Relaxed structures: amorphous Zr41Hf32Al27 oxynitride with 17% N

A learned potential made each cell by melting and quenching, and DFT then relaxed it at 0 K.

A cell of the glass, with its volume free (Al10Hf11N10O52Zr15), relaxed in r2SCAN+rVV10:
98
Lattice="10.5708 0 0 0 10.5708 0 0 0 10.5708" pbc="T T T"
O 6.659 7.318 0.083
O 5.143 10.235 0.058
Zr 2.354 2.39 0.373
Zr 1.717 5.667 0.515
O 9.529 0.885 0.709
O 6.706 1.571 0.698
O 3.457 6.707 0.82
Hf 10.357 9.663 1.054
O 0.821 7.59 1.151
O 8.942 8.314 1.245
Al 9.771 6.67 1.332
O 8.472 3.582 1.464
O 1.618 10.39 1.468
O 3.781 1.702 1.702
O 5.756 4.177 1.719
N 2.716 4.217 1.867
O 0.212 5.224 1.894
Hf 2.573 8.536 1.943
Zr 5.21 0.133 2.032
O 0.949 2.326 2.049
N 4.98 8.517 1.989
Hf 8.248 1.552 2.186
O 8.311 6.238 2.185
Zr 7.113 8.003 2.181
Zr 4.274 5.481 2.347
N 7.217 10.244 2.627
Al 1.067 3.936 2.727
Al 4.107 2.737 3.125
Zr 7.498 4.77 3.165
O 6.007 6.401 3.296
O 2.98 7.025 3.333
O 3.427 9.992 3.346
Zr 1.379 0.677 3.351
O 0.921 9.038 3.409
O 9.866 0.877 3.543
O 5.44 1.601 3.568
O 7.695 2.825 3.708
O 2.808 2.017 4.181
N 4.344 4.279 4.219
Zr 4.598 7.922 4.198
O 7.739 8.258 4.338
O 0.867 4.015 4.465
Al 7.137 9.955 4.524
O 8.639 5.507 4.771
Al 6.526 2.196 4.97
Zr 3.829 0.278 5.325
N 5.491 9.502 5.253
N 1.395 0.213 5.505
N 7.661 0.828 5.515
Zr 1.145 8.663 5.453
Zr 2.674 3.646 5.605
Zr 9.619 0.949 5.674
Al 5.278 4.93 5.702
O 10.565 6.925 5.728
O 3.167 8.562 5.716
O 4.932 6.666 5.766
O 5.011 1.9 5.893
O 6.711 3.863 5.961
Hf 10.313 4.901 5.968
Zr 8.546 7.375 5.99
O 9.567 9.342 6.144
O 9.495 2.969 6.373
O 1.645 5.013 6.81
O 4.228 4.322 7.006
N 2.48 2.339 7.113
Hf 5.022 8.439 7.101
O 6.856 7.129 7.211
O 8.842 5.335 7.435
N 3.894 0.003 7.514
Hf 7.954 3.473 7.629
O 1.205 8.975 7.631
Zr 1.795 0.569 7.693
O 10.244 0.693 7.723
Hf 4.437 2.036 7.783
Al 9.812 9.471 8.066
O 9.112 7.867 8.153
Hf 3.104 5.385 8.402
N 6.452 2.214 8.534
O 4.062 7.281 8.48
O 6.066 9.108 8.696
Zr 7.793 6.706 9.017
O 8.544 10.511 9.137
O 1.635 6.606 9.227
O 9.3 2.926 9.289
Al 1.592 8.342 9.255
Hf 6.675 0.398 9.483
Al 9.905 1.271 9.479
O 7.352 4.577 9.486
O 1.162 1.354 9.65
O 4.615 4.88 9.646
O 0.144 9.312 9.743
O 4.094 2.322 9.818
O 2.009 4.143 9.774
Hf 5.757 3.443 10.343
O 9.452 5.869 10.314
Hf 4.807 8.251 10.292
O 2.843 8.9 10.369
Al 8.874 4.196 10.451

A cell of the glass, with its volume free (Al9Hf12N11O51Zr15), relaxed in r2SCAN+rVV10:
98
Lattice="10.5066 0 0 0 10.5066 0 0 0 10.5066" pbc="T T T"
O 6.329 4.307 0.049
O 8.86 5.441 0.006
O 8.76 8.279 0.193
N 1.331 7.28 0.317
O 3.439 8.876 0.536
Zr 8.021 3.036 0.586
O 6.107 6.991 0.627
Hf 4.709 2.908 0.689
N 3.605 4.855 0.776
Al 4.775 10 0.768
Al 7.24 8.299 1.054
Zr 1.603 5.575 1.297
Zr 9.406 10.275 1.299
Al 1.592 1.96 1.433
Al 8.816 5.787 1.742
Zr 1.694 8.847 1.728
O 0.838 0.425 1.847
O 6.323 2.39 1.774
O 8.745 1.577 1.914
Hf 4.606 6.28 1.886
O 3.272 2.009 2.016
O 0.909 3.468 2.074
O 7.636 9.523 2.288
N 8.343 4.162 2.442
O 10.29 8.661 2.464
O 5.044 10.308 2.503
O 10.392 5.929 2.583
N 2.737 6.874 2.585
O 7.868 6.982 2.593
O 5.24 5.007 3.306
Zr 7.355 2.496 3.481
O 2.64 9.586 3.514
Zr 10.189 4.053 3.565
O 5.229 7.634 3.614
Hf 3.628 0.929 3.687
Hf 6.396 9.502 3.864
O 5.286 2.235 4.12
Zr 9.646 7.669 4.111
Zr 6.896 5.995 4.357
Zr 3.166 7.739 4.385
N 7.391 0.641 4.658
N 2.862 2.623 4.673
O 9.227 2.622 4.703
Hf 4.327 3.961 4.908
O 8.905 5.726 4.912
O 6.979 3.972 5.029
O 7.479 8.08 5.025
N 1.02 7.424 5.072
O 9.652 9.376 5.177
O 4.833 10.287 5.231
O 0.639 4.44 5.342
O 0.778 0.802 5.416
O 3.653 6.011 5.635
Zr 9.066 0.833 5.964
Hf 5.932 1.434 5.976
Hf 0.937 9.394 6.138
Zr 1.507 2.617 6.214
O 6.249 6.307 6.247
O 2.907 8.944 6.169
Zr 8.728 4.028 6.517
O 4.998 3.196 6.589
Zr 1.276 6.019 6.673
Al 7.043 7.976 6.824
Al 4.629 6.571 7.109
Al 4.217 9.685 7.106
N 7.521 1.935 7.162
O 10.097 2.513 7.201
O 2.337 4.287 7.277
O 5.282 8.267 7.303
O 7.791 9.583 7.442
O 10.238 10.346 7.552
O 5.237 0.544 7.697
O 10.156 5.29 7.653
O 2.022 1.503 7.785
O 0.614 7.971 7.807
O 2.957 6.738 8.1
N 7.757 4.507 8.221
Zr 6.066 3.332 8.345
O 7.964 7.325 8.259
O 5.143 5.522 8.514
O 3.172 9.94 8.575
Hf 9.412 8.828 8.841
Hf 6.966 0.265 8.946
Zr 0.138 1.336 8.985
Al 3.217 1.277 9.129
Hf 3.138 4.774 9.132
N 4.09 3.014 9.188
Al 10.012 4.67 9.306
Hf 2.15 8.319 9.287
Hf 7.005 5.961 9.438
N 8.877 0.28 9.778
O 6.67 2.027 9.801
O 9.694 2.992 9.848
O 1.202 4.773 9.841
O 0.654 9.643 9.986
O 1.742 1.76 10.21
O 4.353 0.944 10.484
O 6.289 9.519 10.466

A cell of the glass, with its volume free (Al11Hf12N11O54Zr15), relaxed in r2SCAN+rVV10:
103
Lattice="10.7064 0 0 0 10.7064 0 0 0 10.7064" pbc="T T T"
Zr 1.222 6.556 0.15
O 10.34 9.424 0.14
O 8.348 4.546 0.239
O 1.792 0.173 0.308
N 7.719 10.044 0.508
Al 6.884 5.765 0.599
O 3.089 5.891 0.752
O 5.145 9.179 0.795
Al 7.49 3.057 0.999
O 10.069 6.691 0.954
Zr 8.716 8.289 1.127
O 6.032 4.136 1.271
O 3.391 3.238 1.365
O 5.452 6.603 1.389
Zr 3.754 7.808 1.386
O 9.901 0.876 1.514
N 0.688 4.246 1.478
O 4.243 0.912 1.714
O 6.613 1.707 1.799
Zr 0.835 10.135 1.878
Hf 6.242 10.429 2.004
Hf 9.561 4.994 2.05
O 1.652 7.351 2.132
O 7.834 6.188 2.161
O 8.644 3.198 2.424
Zr 5.106 2.81 2.649
O 7.233 8.67 2.71
O 2.778 9.583 2.695
O 9.943 8.986 2.796
Hf 1.859 3.219 2.9
N 1.222 1.14 3.139
Al 3.434 0.508 3.332
Zr 9.619 1.598 3.335
Hf 6.262 6.797 3.273
O 4.464 7.75 3.378
Al 1.12 6.473 3.543
O 7.983 0.296 3.615
O 5.215 0.066 3.813
O 10.247 5.781 3.82
O 2.244 5.072 3.899
N 3.505 2.367 4
O 5.289 5.274 4.2
O 0.078 3.176 4.326
Zr 8.652 9.089 4.336
O 6.206 2.849 4.469
Zr 3.102 8.524 4.599
O 1.183 7.827 4.689
Al 3.672 5.198 4.943
O 7.371 7.469 4.901
Al 1.235 0.934 5.035
O 2.7 10.506 5.028
O 10.243 0.413 5.14
Zr 6.517 1.026 5.209
O 8.147 4.662 5.33
Zr 10.017 4.551 5.67
O 3.297 6.69 5.745
Al 3.689 2.386 5.873
O 4.586 9 5.922
O 7.397 9.866 5.865
Zr 6.314 4.509 6.136
O 4.14 4.046 6.194
O 9.755 8.784 6.184
O 8.138 1.594 6.252
Al 0.609 7.942 6.375
N 2.068 1.705 6.504
Hf 6.338 8.195 6.506
N 4.988 1.229 6.739
O 0.253 6.192 6.692
Hf 9.014 10.659 7.005
N 5.796 6.298 7.117
Hf 3.457 10.436 7.072
N 2.07 8.723 7.3
O 10.283 3.302 7.368
Hf 3.7 7.157 7.671
O 6.907 3.442 7.789
Hf 0.962 1.913 8.198
N 8.655 5.615 8.24
O 7.394 8.222 8.173
O 4.789 8.75 8.343
Al 10.361 6.154 8.381
N 10.514 0.199 8.46
N 7.637 0.134 8.605
Hf 6.149 1.671 8.564
Al 7.111 6.489 8.669
O 2.607 0.357 8.783
Zr 8.697 3.735 8.868
O 3.298 5.717 8.904
O 0.33 7.585 9.103
Hf 1.222 9.475 9.315
O 0.435 5.034 9.534
O 4.673 2.799 9.592
O 5.123 0.358 9.739
O 6.034 5.458 9.722
Zr 6.425 9.376 9.678
O 2.04 2.758 9.752
O 10.166 2.491 9.884
O 7.606 2.247 10.116
Zr 9.129 0.533 10.21
Zr 4.282 4.656 10.355
Hf 3.474 1.346 10.547
Al 0.689 3.585 10.525
O 7.458 7.345 10.454
O 2.421 8.275 10.505

A cell of the glass, with its volume free (Al9Hf12N11O51Zr15), relaxed in r2SCAN+rVV10:
98
Lattice="10.6883 0 0 0 10.6883 0 0 0 10.6883" pbc="T T T"
Hf 3.293 0.484 0.229
O 10.308 8.973 0.344
Al 1.202 8.124 0.39
Hf 6.611 0.393 0.583
O 8.957 6.853 0.714
O 4.185 2.32 0.804
Zr 5.563 3.983 0.922
N 7.58 9.404 0.9
Zr 8.996 4.981 1.167
O 4.384 5.626 1.209
O 2.187 7.048 1.449
Al 9.627 1.808 1.529
O 7.785 1.815 1.695
Hf 6.45 7.524 1.691
O 7.033 5.293 1.803
O 10.327 3.349 2.048
O 4.668 8.439 2.139
O 2.99 0.316 2.23
O 5.501 0.44 2.296
N 10.435 0.401 2.294
Zr 9.195 9.489 2.272
O 5.461 3.28 2.819
Hf 3.592 2.345 2.926
Zr 3.528 6.389 2.905
O 2.723 4.38 2.974
Al 4.385 9.935 3.113
O 9.373 5.39 3.161
O 5.511 6.403 3.31
N 8.018 7.737 3.284
O 0.18 8.624 3.291
Hf 1.251 0.029 3.6
Hf 6.706 1.592 3.615
Hf 0.8 3.785 3.637
O 7.856 10.513 3.584
N 1.773 2.026 3.925
Zr 7.162 5.441 3.985
O 7.655 3.329 4.189
Hf 9.984 7.071 4.162
O 2.954 9.528 4.263
O 4.581 1.446 4.412
O 5.397 9.442 4.627
N 0.821 5.698 4.846
O 3.572 6.881 4.934
Zr 7.43 8.926 4.921
Al 4.004 8.608 5.35
O 0.353 0.097 5.405
O 10.603 3.2 5.445
O 5.928 4.781 5.553
O 6.542 7.138 5.646
O 6.713 1.417 5.685
O 8.674 5.195 5.733
N 9.201 7.816 5.889
Al 10.37 4.789 6.081
O 8.491 10.233 6.14
Zr 7.312 3.313 6.245
Al 5.045 6.219 6.373
Zr 1.958 6.523 6.38
Zr 4.779 1.327 6.494
Hf 0.946 1.727 6.571
O 1.295 8.297 6.608
Hf 10.3 9.452 6.809
N 2.909 2.076 6.921
O 3.53 5.298 7.041
O 4.326 7.972 6.951
Zr 7.925 6.599 7.172
O 8.493 1.986 7.388
O 0.498 5.457 7.485
N 5.474 3.021 7.622
O 5.468 10.432 7.588
Zr 7.57 0.117 7.803
O 0.883 0.125 7.884
O 7.859 4.499 7.944
O 5.961 6.158 7.969
O 0.21 2.791 8.111
Zr 3.47 3.606 8.121
O 7.202 8.548 8.136
Al 6.193 4.518 8.736
O 9.248 6.838 8.698
N 9.32 9.868 8.71
Zr 5.223 8.473 8.808
Al 10.6 5.787 9.139
Zr 8.733 2.832 9.203
O 3.712 7.408 9.493
O 7.324 1.21 9.585
O 2.103 4.225 9.655
O 4.651 4.561 9.7
Hf 0.247 0 9.796
Al 0.736 3.01 9.83
O 1.122 6.818 9.882
Zr 8.464 8.295 9.943
O 1.912 1.578 10.033
N 10.049 4.37 10.127
O 4.963 10.244 10.228
O 7.126 3.907 10.265
N 10.015 1.715 10.426
Hf 3.001 5.91 10.414
O 6.408 7.489 10.352
O 1.99 9.642 10.593

A cell of the glass, with its volume free (Al10Hf11N10O52Zr15), relaxed in r2SCAN+rVV10:
98
Lattice="10.674 0 0 0 10.674 0 0 0 10.674" pbc="T T T"
N 5.277 1.749 0.63
O 6.034 4.56 0.599
O 9.756 7.578 0.656
O 3.031 8.861 0.684
Zr 0.921 8.594 0.907
Al 8.274 8.689 0.906
O 9.63 10.308 0.922
Hf 10.203 5.476 0.969
O 7.014 7.334 1.023
Zr 3.514 0.378 1.086
Zr 7.431 3.208 1.168
Hf 4.478 3.466 1.374
Al 3.522 7.017 1.415
N 0.746 3.851 1.525
O 1.469 10.621 1.484
O 1.708 6.809 1.566
O 8.665 4.594 2.078
O 3.069 2.3 2.327
Al 8.681 0.175 2.449
O 3.756 5.319 2.449
O 7.724 1.643 2.492
N 7.842 9.301 2.59
O 4.524 7.909 2.655
O 5.923 3.478 2.903
O 0.383 8.821 3.017
O 3.904 10.54 3.035
Al 0.711 10.552 3.036
Zr 1.814 4.504 3.09
O 10.626 5.727 3.13
Hf 6.521 7.947 3.12
O 9.978 0.825 3.451
O 6.853 6.023 3.633
Hf 8.71 5.258 4.025
Al 4.065 9.084 4.096
Zr 3.321 1.539 4.335
Zr 5.076 4.988 4.275
O 1.556 0.407 4.445
Zr 7.09 2.228 4.355
O 1.171 3.056 4.422
Hf 0.536 7.312 4.39
O 3.493 3.697 4.546
O 8.919 3.329 4.666
O 2.589 8.311 4.729
O 5.267 1.539 4.865
N 5.799 8.802 4.95
O 1.819 5.72 4.979
N 9.389 6.866 5.03
Hf 10.373 1.994 5.187
O 6.362 3.882 5.428
O 4.383 6.492 5.427
N 7.772 0.697 5.549
O 3.765 10.35 5.591
Al 2.719 6.948 6.113
Hf 5.816 10.578 6.06
Zr 1.782 9.896 6.211
Zr 2.136 3.908 6.333
O 10.548 0.273 6.393
O 2.588 1.842 6.396
O 7.15 6.216 6.43
N 1.037 7.995 6.526
Al 8.892 10.397 6.608
Al 8.718 6.988 6.691
O 0.094 3.386 6.769
Zr 5.729 7.534 6.764
O 4.108 4.37 7.004
O 8.547 8.713 7.048
Hf 6.044 3.676 7.413
O 1.951 5.762 7.557
O 3.819 7.328 7.725
O 7.983 3.667 7.83
N 5.819 9.47 7.782
O 9.818 6.234 7.876
N 5.356 1.806 8.07
Al 0.735 7.03 8.082
O 2.555 10.183 8.077
O 8.41 0.13 8.262
Zr 3.31 1.467 8.326
O 2.407 3.381 8.446
Zr 9.746 4.176 8.422
Al 7.479 9.094 8.532
O 7.132 7.373 8.739
O 5.622 5.127 8.781
Hf 3.59 5.276 8.846
Zr 3.479 8.682 9.311
O 10.484 2.413 9.439
O 1.373 8.015 9.47
Hf 6.181 0.782 9.732
O 0.498 5.045 9.839
Zr 9.342 0.799 9.9
O 4.425 10.38 9.963
O 2.477 1.452 10.226
Hf 6.891 6.039 10.187
O 7.521 9.68 10.233
N 7.858 1.921 10.343
O 8.593 4.945 10.272
O 4.084 6.81 10.334
Zr 1.465 3.23 10.434
O 3.307 4.252 10.593

A cell of the glass, with its volume free (Al11Hf12N11O54Zr15), relaxed in r2SCAN+rVV10:
103
Lattice="10.7646 0 0 0 10.7646 0 0 0 10.7646" pbc="T T T"
Hf 0.16 7.27 0.266
O 2.505 7.675 0.284
O 0.22 0.239 0.547
Zr 2.117 9.842 0.504
O 5.462 0.36 0.606
O 2.678 0.971 0.602
Hf 2.194 4.554 0.616
Zr 7.432 7.703 0.636
O 8.053 9.835 1.137
Zr 4.298 2.087 1.266
N 5.934 6.462 1.345
N 0.598 5.622 1.399
O 9.183 7.101 1.382
O 0.584 8.739 1.593
Zr 1.006 1.788 1.804
Hf 4.172 7.438 1.827
Al 6.49 10.387 1.811
Zr 8.09 2.579 1.894
O 8.222 4.599 1.864
O 3.411 5.576 1.937
N 5.972 3.02 2.1
O 3.415 9.358 2.062
N 2.603 3.119 2.245
O 6.052 8.822 2.492
O 9.966 2.297 2.634
Zr 9.822 5.603 2.682
Zr 6.358 5.065 2.788
O 7.308 0.736 2.965
O 4.47 0.937 3.232
N 1.544 0.278 3.262
Hf 0.25 8.996 3.528
Al 3.303 10.314 3.638
Hf 3.144 4.54 3.653
O 4.284 6.921 3.801
O 9.887 7.337 3.908
O 7.506 3.435 4.077
Zr 5.829 2.155 4.174
Al 8.206 0.051 4.366
O 1.892 8.62 4.42
O 9.886 10.451 4.368
N 4.925 4.107 4.547
N 7.087 6.305 4.467
Zr 6.003 8.232 4.517
N 9.95 4.649 4.571
O 1.989 5.767 4.749
O 4.303 9.314 4.766
Hf 0.92 0.989 5.094
O 1.906 3.187 5.117
O 7.217 9.689 5.28
O 7.709 1.39 5.376
Al 0.805 4.598 5.435
Hf 8.752 3.309 5.622
Hf 3.096 7.512 5.553
Zr 9.35 6.541 5.801
N 2.658 0.735 5.989
Hf 6.005 5.332 5.982
O 10.262 2.08 6.104
O 5.22 1.689 6.188
O 5.202 7.206 6.246
O 10.716 7.894 6.322
Hf 3.288 2.598 6.676
O 8.012 4.8 6.723
O 0.036 5.296 6.856
Zr 6.64 0.508 7.004
O 0.314 10.558 6.969
O 2.574 6.391 7.228
O 3.016 8.786 7.175
O 4.542 4.118 7.334
O 8.354 7.684 7.362
Al 9.799 1.076 7.542
O 8.154 2.046 7.72
O 1.789 3.668 7.815
O 5.759 9.644 7.771
Zr 2.312 10.513 7.771
O 6.309 5.766 7.956
Hf 10.184 8.713 8.017
Al 1.321 5.42 8.088
Hf 6.451 7.78 8.325
O 8.926 10.438 8.322
O 2.957 1.58 8.499
O 10.738 1.75 8.847
Al 7.825 5.091 8.785
Zr 2.79 7.641 8.948
O 6.099 1.056 8.958
O 0.596 6.888 8.997
Al 1.587 2.502 9.146
Zr 4.744 4.881 9.158
O 4.681 7.01 9.243
O 1.171 9.355 9.218
Al 7.301 2.291 9.32
O 9.337 4.384 9.256
O 6.622 3.882 9.47
O 2.61 5.434 9.537
O 3.619 9.782 9.598
O 7.635 6.634 9.721
Al 5.341 10.334 9.678
Al 9.96 2.976 9.994
O 9.529 8.57 10.036
O 6.404 8.937 10.067
Zr 9.264 10.569 10.499
O 4.01 3.534 10.578
N 8.521 1.919 10.679
N 0.882 3.107 10.737
